Relaxed structures from a DFT study of C on Si's site near the interface of SiO2 on 4H-SiC(1-100)

They can include metastable forms and reference structures, such as a clean host or a free molecule. Learned potentials proposed many of the starting structures, and made any amorphous part.

A periodic cell (C161H8O138Si223, charge -2), relaxed in HSE06:
530
Lattice="12.3112 10.0772 0 -12.3112 10.0772 0 -0.1149 0.7693 25.09" pbc="T T T"
Si -4.683 5.168 0.193
Si 4.532 5.281 0.196
C -4.543 7.075 0.203
C 7.77 7.073 0.213
C -7.7 7.197 0.165
C 1.493 7.187 0.249
C 4.613 7.195 0.166
H -9.269 10.035 0.194
H 3.041 10.031 0.183
Si -4.684 15.245 0.209
Si 4.528 15.361 0.187
Si 1.484 5.296 0.334
Si 1.479 15.373 0.335
C 1.493 17.263 0.255
Si -1.561 5.147 0.368
C -1.566 7.04 0.375
Si -1.566 15.225 0.384
C -1.565 17.116 0.387
Si 3.032 2.789 1.146
C -3.159 4.543 1.138
Si -9.25 7.767 1.146
Si -6.141 7.775 1.067
Si 3.061 7.765 1.144
Si 6.171 7.771 1.071
Si 3.029 12.866 1.135
C -6.233 14.658 1.072
C 6.077 14.657 1.056
Si -3.122 2.698 1.243
Si -0.011 2.65 1.178
C -0.009 4.537 1.184
C 3.039 4.682 1.202
Si -3.095 7.76 1.21
Si -0.03 7.763 1.193
Si 9.217 7.757 1.22
C -9.263 9.634 1.216
C -0.076 9.642 1.208
C 3.047 9.634 1.207
C -6.141 9.659 1.18
C -3.119 9.656 1.2
C 6.173 9.656 1.176
C 9.197 9.654 1.201
Si -0.017 12.729 1.177
Si -6.213 12.773 1.165
Si 6.1 12.771 1.151
C -3.161 14.622 1.157
C -0.01 14.616 1.194
C 3.037 14.759 1.196
Si -0.027 17.839 1.205
C -0.071 19.717 1.216
Si -3.127 12.777 1.254
C 1.533 2.09 2.047
Si -7.715 10.286 2.046
Si 4.596 10.282 2.034
C -7.758 12.184 2.025
C 1.531 12.169 2.038
C 4.553 12.183 2.009
C -1.565 2.082 2.083
Si -10.806 10.276 2.064
Si -4.645 10.272 2.113
Si -1.588 10.267 2.114
Si 1.502 10.275 2.052
Si 7.669 10.268 2.108
Si 10.727 10.265 2.117
C -4.678 12.167 2.091
C -1.568 12.161 2.089
C 7.636 12.165 2.077
Si -6.199 5.222 2.882
Si -3.132 5.215 2.924
Si 6.108 5.22 2.902
C -6.161 7.121 2.86
C -0.031 7.104 2.944
C 3.054 7.142 2.925
C 6.152 7.12 2.863
Si -3.137 15.292 2.946
C 3.057 17.22 2.929
Si -0.028 5.203 2.959
Si 3.047 5.253 2.97
C -3.107 7.111 2.954
Si -0.03 15.282 2.969
Si 3.046 15.333 2.961
C -3.102 17.187 2.965
C -0.023 17.182 2.959
Si -1.568 2.706 3.845
Si 1.518 2.713 3.834
C -4.669 4.597 3.804
C -1.588 4.594 3.816
C 1.507 4.601 3.844
C 4.586 4.608 3.827
Si -4.648 7.741 3.822
Si -1.567 7.735 3.843
Si 1.508 7.75 3.826
Si 7.664 7.735 3.83
Si -7.705 7.759 3.795
Si 4.604 7.753 3.795
C -10.806 9.639 3.837
C -7.713 9.647 3.82
C 1.498 9.64 3.821
C 4.596 9.645 3.807
Si -7.741 12.796 3.823
Si 1.513 12.789 3.823
Si 4.572 12.791 3.803
Si 7.653 12.785 3.838
C -4.672 14.676 3.83
C -1.586 14.672 3.833
C 1.513 14.679 3.849
C 4.588 14.682 3.808
Si 1.517 17.83 3.84
C -4.645 9.629 3.861
C -1.578 9.624 3.862
C 7.67 9.625 3.857
C 10.738 9.623 3.867
Si -4.664 12.789 3.855
Si -1.573 12.785 3.852
Si -1.563 17.811 3.855
Si -0.028 0.189 4.735
C -0.029 2.084 4.713
Si -9.259 10.273 4.719
Si -6.188 10.275 4.729
Si -3.11 10.264 4.749
Si -0.032 10.265 4.727
Si 3.046 10.269 4.697
Si 6.124 10.264 4.716
Si 9.204 10.259 4.747
C -9.265 12.165 4.718
C -6.201 12.167 4.713
C -3.113 12.161 4.731
C -0.029 12.163 4.711
C 3.045 12.165 4.694
C 6.112 12.159 4.69
C 9.2 12.158 4.719
Si -4.656 5.229 5.59
Si -1.581 5.227 5.597
Si 1.506 5.229 5.627
Si 4.568 5.23 5.624
C -7.713 7.128 5.576
C -4.65 7.122 5.592
C -1.576 7.118 5.607
C 1.496 7.127 5.592
C 4.595 7.13 5.572
C 7.666 7.12 5.599
Si -4.669 15.306 5.626
Si -1.583 15.305 5.618
Si 1.505 15.308 5.625
Si 4.589 15.309 5.588
C -1.566 17.194 5.621
C 1.515 17.203 5.616
Si -0.035 2.712 6.489
Si 3.042 2.74 6.497
C -3.116 4.595 6.477
C -0.058 4.599 6.484
C 3.029 4.617 6.508
Si -3.111 7.747 6.495
Si -0.039 7.743 6.498
Si 6.128 7.739 6.485
Si -9.249 7.751 6.492
Si -6.181 7.755 6.482
Si 3.042 7.751 6.462
C -9.258 9.638 6.49
C -6.184 9.642 6.493
C -3.105 9.635 6.511
C -0.038 9.633 6.492
C 3.039 9.643 6.461
C 6.129 9.631 6.478
C 9.212 9.63 6.509
Si -6.194 12.799 6.492
Si -3.111 12.788 6.513
Si -0.039 12.788 6.487
Si 3.041 12.785 6.47
Si 6.123 12.78 6.46
Si 9.206 12.782 6.495
C -6.207 14.681 6.513
C -3.115 14.676 6.505
C -0.042 14.677 6.498
C 3.054 14.677 6.493
C 6.118 14.67 6.462
Si -3.108 17.817 6.507
Si -0.03 17.822 6.513
C -0.029 19.709 6.503
Si 4.583 10.256 7.346
C 1.495 12.162 7.348
C 4.586 12.154 7.316
C 7.66 12.152 7.347
C -1.565 2.087 7.391
C 1.493 2.08 7.353
Si -10.802 10.27 7.381
Si -7.721 10.286 7.378
Si -4.645 10.275 7.388
Si -1.564 10.269 7.399
Si 1.501 10.266 7.365
Si 7.666 10.256 7.377
Si 10.75 10.266 7.401
C -7.724 12.185 7.359
C -4.653 12.165 7.373
C -1.561 12.167 7.395
C -6.17 7.116 8.243
C 3.029 7.149 8.215
C 6.139 7.121 8.244
Si 6.12 15.301 8.233
Si -3.113 5.225 8.262
Si -0.066 5.221 8.27
C -3.113 7.12 8.264
C -0.056 7.117 8.272
Si -6.213 15.306 8.317
Si -3.116 15.304 8.302
Si -0.047 15.304 8.284
Si 3.058 15.301 8.283
C -3.1 17.196 8.275
C -0.033 17.197 8.29
C 3.068 17.198 8.272
Si 3.041 5.276 8.387
Si 1.483 2.705 9.12
C -4.664 4.584 9.09
C 1.444 4.574 9.115
Si -7.685 7.743 9.147
Si 1.502 7.747 9.131
Si 4.58 7.716 9.104
C -7.705 9.627 9.132
C 1.489 9.636 9.135
C 4.585 9.607 9.101
C 7.678 9.62 9.141
Si -7.704 12.839 9.128
Si 1.486 12.775 9.119
Si 4.594 12.77 9.072
Si 7.658 12.769 9.119
C 1.495 14.666 9.143
Si -1.561 2.711 9.182
C -1.603 4.601 9.199
C 4.561 4.646 9.226
Si -1.588 7.744 9.177
Si 7.666 7.728 9.167
Si -4.644 7.754 9.154
C -10.805 9.632 9.156
C -4.637 9.639 9.153
C -1.559 9.634 9.17
C 10.758 9.634 9.173
Si -4.657 12.801 9.155
Si -1.56 12.791 9.188
C -4.652 14.679 9.154
C -1.569 14.682 9.207
C 4.611 14.663 9.16
Si -1.58 17.821 9.189
Si 1.518 17.825 9.156
C -9.258 12.129 9.899
C 3.051 12.118 9.891
C 6.105 12.116 9.944
Si -9.243 10.244 10.01
Si 3.054 10.219 9.983
Si 6.115 10.217 9.991
Si -6.179 10.3 10.021
Si -3.095 10.273 10.047
Si 9.212 10.259 10.041
C -3.108 12.149 10.013
C 9.193 12.143 10.007
C -6.194 12.182 10.017
C -0.018 2.093 10.096
Si -0.027 10.269 10.074
C -0.01 12.173 10.098
Si -0.021 20.35 10.082
C 3.957 5.458 10.448
Si -4.667 5.222 10.838
C 4.517 6.898 10.788
Si 1.506 5.251 10.853
C -7.642 7.107 10.924
C -4.637 7.122 10.929
C 1.476 7.133 10.899
C 7.689 7.103 10.931
Si 1.498 15.308 10.912
C 1.529 17.202 10.929
Si -1.601 5.245 11.011
C -1.616 7.139 10.978
Si -4.664 15.268 10.952
Si -1.559 15.325 11.014
Si 4.654 15.288 10.971
C -1.586 17.224 10.99
C 3.132 4.674 11.55
Si 3.042 12.757 11.59
Si -9.218 12.851 11.566
Si 3.09 7.676 11.688
C 3.068 9.551 11.749
C 6.1 9.561 11.734
Si 6.065 12.724 11.689
C 3.047 14.649 11.727
C -3.202 4.541 11.773
Si 6.108 7.582 11.817
Si -6.135 7.803 11.827
Si -0.043 7.753 11.786
C -9.224 9.574 11.787
C -6.164 9.67 11.769
C -3.083 9.676 11.831
C 9.22 9.677 11.828
Si 9.204 12.738 11.779
Si -3.085 12.754 11.785
Si -6.198 12.873 11.79
C -3.089 14.63 11.8
C 6.206 14.601 11.84
Si -0.022 17.84 11.806
Si 3.118 17.778 11.769
Si -0.002 2.77 11.901
C -0.056 4.651 11.889
Si -3.138 7.807 11.858
C -0.023 9.618 11.866
Si -0.002 12.82 11.916
C -0.008 14.718 11.921
Si -3.149 17.873 11.858
C -0.006 19.708 11.88
C -5.904 14.627 12.075
C 1.65 2.108 12.614
Si 4.585 10.227 12.614
Si -7.706 10.309 12.64
Si 7.615 10.263 12.636
C 1.625 12.108 12.632
C 4.518 12.134 12.564
C 7.592 12.149 12.608
C -7.779 12.185 12.578
C -1.568 2.083 12.693
Si 1.573 10.2 12.656
Si -10.72 10.264 12.661
Si -4.647 10.321 12.675
C -1.554 12.148 12.702
C -4.658 12.159 12.673
Si -1.543 10.285 12.777
Si 10.763 10.29 12.772
O -3.622 4.901 13.136
O 3.341 6.975 13.167
O -3.366 14.925 13.209
O 3.292 16.987 13.214
Si 3.122 5.362 13.287
O -0.068 7.097 13.289
O -0.058 17.171 13.305
Si 2.999 15.397 13.427
O 6.369 7.434 13.475
O -5.924 7.475 13.453
O -3.337 7.533 13.489
Si 7.147 14.48 13.497
O -3.349 17.616 13.49
Si 0.15 5.499 13.552
Si -4.934 14.451 13.588
Si 0.1 15.575 13.604
H -1.642 2.473 13.717
H -1.643 12.544 13.721
O 7.296 12.865 13.849
O 2.129 2.546 13.92
O 2.132 12.579 13.917
O 1.666 5.247 14.007
H -7.68 9.844 14.043
H 4.597 9.801 14.028
O -4.805 12.826 13.959
Si 3.772 12.832 14.091
Si -8.539 12.883 14.086
O -4.688 9.689 14.185
O 1.73 9.695 14.19
O 7.582 9.68 14.161
O -10.57 9.763 14.203
O 1.582 15.317 14.185
O 4.044 4.423 14.258
Si -4.648 8.07 14.315
Si 7.64 8.051 14.313
O 4.008 14.457 14.298
O -1.478 9.824 14.358
O 10.831 9.84 14.352
O -5.684 5.073 14.839
O -0.8 5.086 14.802
O -0.884 15.161 14.815
O -5.393 15.139 14.974
O -8.139 12.184 15.467
O 4.206 12.157 15.468
Si 1.772 8.98 15.629
Si 1.79 19.106 15.633
O 2.792 7.717 15.727
O 2.821 17.844 15.72
O -4.644 7.795 15.914
O 7.693 7.812 15.924
O 0.247 8.52 15.95
Si -1.115 9.404 15.877
O 0.269 18.622 15.937
Si -1.094 19.508 15.869
Si -0.913 4.69 16.355
O -7.218 6.41 16.447
O 5.095 6.385 16.366
O -1.282 13.145 16.443
Si -0.991 14.735 16.361
Si -6.143 15.234 16.383
Si 6.111 15.224 16.36
O -1.236 3.107 16.453
O -2.343 8.664 16.593
O -2.318 18.784 16.601
O -9.995 10.108 16.735
O 2.304 10.082 16.71
Si -8.302 7.538 16.808
Si 4.016 7.495 16.779
O -0.796 10.672 16.813
O 11.561 10.709 16.781
Si -8.082 12.927 16.892
Si 4.192 12.907 16.898
O -6.782 13.848 16.921
O 4.644 9 17.043
O 5.468 13.87 16.967
O -2.248 15.47 17.045
O 3.003 3.877 17.132
O -2.155 5.438 17.061
O -7.655 9.029 17.078
O 2.937 13.909 17.091
O 0.489 4.938 17.166
O -4.867 5.239 17.222
Si -3.793 8.336 17.217
Si 8.547 8.354 17.222
O 0.415 14.982 17.177
Si -0.565 2.041 17.462
Si -0.616 12.093 17.47
O -4.987 15.429 17.465
O 0.98 2.433 17.723
Si 3.613 10.125 17.669
Si -8.685 10.161 17.693
O 0.931 12.48 17.73
Si 1.521 13.984 17.843
Si 1.575 3.934 17.854
O 4.191 11.626 17.898
O -8.088 11.652 17.904
Si -3.492 5.514 17.969
O -4.515 9.617 17.962
O 7.804 9.63 17.962
Si -3.518 15.621 18.037
O 3.318 7.073 18.189
O 3.274 17.2 18.198
O -3.623 7.117 18.311
O -3.544 17.24 18.338
O -1.235 2.134 18.924
O -1.281 12.218 18.932
O -3.417 4.355 19.122
O 3.217 9.57 19.142
O -9.088 9.613 19.169
O -3.386 14.449 19.175
O 1.835 4.332 19.398
O 1.82 14.395 19.378
Si -8.962 8.036 19.535
Si 3.36 7.997 19.518
Si -4.287 10.201 19.493
Si 8.021 10.202 19.495
O -2.719 9.79 19.638
O 9.591 9.806 19.651
O -4.414 11.864 19.779
O 7.887 11.866 19.775
O -7.493 7.778 20.147
O 4.822 7.765 20.154
Si -3.747 13.33 20.321
Si 8.561 13.332 20.295
O 2.094 7.611 20.422
O -0.602 8.172 20.355
O 2.091 17.723 20.445
O -0.605 18.259 20.363
Si -1.019 2.171 20.525
O -5.299 9.32 20.466
O 7.011 9.316 20.465
Si -1.032 12.246 20.53
Si -1.629 9.381 20.753
Si -1.634 19.466 20.764
Si 1.219 4.347 20.886
Si 1.211 14.425 20.871
O 0.2 3.1 21.023
O -0.769 10.73 21.046
O 0.188 13.182 21.013
O 0.418 15.837 21.046
O -2.401 2.802 21.071
O 0.413 5.751 21.064
Si 0.636 7.358 21.06
Si -6.207 8.08 21.07
Si 6.109 8.072 21.072
O 11.536 10.736 21.061
O -2.408 12.862 21.107
Si 0.631 17.445 21.067
O -5.386 6.688 21.256
O 6.936 6.684 21.264
O -4.525 14.263 21.442
O 7.793 14.275 21.414
O 2.438 4.148 21.969
O -2.615 8.977 21.958
O 9.693 8.971 21.967
O 2.427 14.232 21.958
Si -4.51 5.655 22.162
Si -4.51 15.726 22.178
O -3.074 6.436 22.349
O -3.071 16.505 22.365
O -6.832 8.368 22.525
O 5.485 8.36 22.528
O 0.659 7.912 22.564
O 0.648 17.981 22.577
Si -2.932 7.894 23.079
O -9.373 8.989 23.143
O 2.942 8.993 23.142
Si -2.93 17.965 23.09
Si 2.745 4.514 23.516
Si 2.735 14.595 23.507
Si -7.834 8.942 23.63
Si 4.481 8.938 23.63
O -4.989 5.47 23.714
Si 1.412 8.802 23.661
O -11.55 10.303 23.707
O 0.757 10.306 23.703
O -4.99 15.548 23.73
Si 1.409 18.875 23.666
O 4.095 5.423 23.775
O -7.337 10.503 23.76
O 4.98 10.499 23.755
O 4.083 15.506 23.766
O 1.462 5.427 23.925
O -4.305 8.24 23.918
O 8.01 8.235 23.929
O 10.496 10.947 23.921
O -4.665 10.985 23.887
O -1.823 10.953 23.917
O 7.654 10.978 23.885
O 1.451 15.503 23.925
H -1.628 5.505 24.046
O -1.659 8.111 24.059
H -1.635 15.578 24.063
O -1.657 18.187 24.071
Si -0.328 1.038 24.593
O 2.861 3.269 24.587
Si -0.334 11.118 24.588
Si -6.137 11.203 24.584
Si 6.18 11.197 24.578
Si -3.244 11.292 24.631
Si 9.074 11.285 24.631
O 2.856 13.349 24.576
O -0.09 2.653 24.788
O -0.098 12.735 24.786
O -6.351 12.809 24.774
O 5.965 12.804 24.762
O -3.233 12.911 24.841
O 9.084 12.905 24.832
